Relaxed surfaces of AgNbO3 (R-3)

Miller indices refer to the conventional cell with roughly a = 5.4 Å, c = 16.4 Å. A slab's termination, or an adsorbate's site, needn't be the most stable one. Unless it was free, the lattice is the bulk crystal's, which may come from another functional.

A (10-14) slab (8 Ag, 8 Nb and 24 O atoms), relaxed in r2SCAN:
40
Lattice="5.3583 0 0 0 8.2306 0 0 0 26.3372" pbc="T T F"
O 1.03 7.353 7.464
O 3.543 0.013 8.027
O 2.109 4.633 7.965
Ag 2.618 2.314 8.357
Nb 2.468 6.357 8.426
Ag 5.355 3.995 8.832
Nb 5.192 7.89 8.818
O 4.29 6.067 9.074
O 0.512 1.437 9.221
O 1.498 6.76 9.933
O 3.775 2.809 10.394
O 4.695 8.144 10.849
O 1.014 3.518 11.096
Nb 0.001 1.653 11.232
Ag 5.316 5.692 11.522
Nb 2.685 3.161 11.918
Ag 2.699 7.388 11.928
O 1.67 1.299 12.069
O 3.265 4.911 12.389
O 4.263 2.046 12.746
O 1.096 6.184 13.591
O 2.094 3.319 13.948
O 3.689 6.932 14.268
Ag 2.66 0.842 14.41
Nb 2.673 5.07 14.419
Ag 0.042 2.539 14.815
Nb 5.358 6.578 15.105
O 4.344 4.712 15.241
O 0.663 0.086 15.489
O 1.583 5.422 15.944
O 3.86 1.471 16.404
O 4.847 6.794 17.116
O 1.069 2.164 17.264
Nb 0.167 0.341 17.519
Ag 0.003 4.236 17.505
Nb 2.89 1.874 17.911
Ag 2.74 5.916 17.98
O 1.815 8.218 18.311
O 3.249 3.598 18.373
O 4.328 0.878 18.873
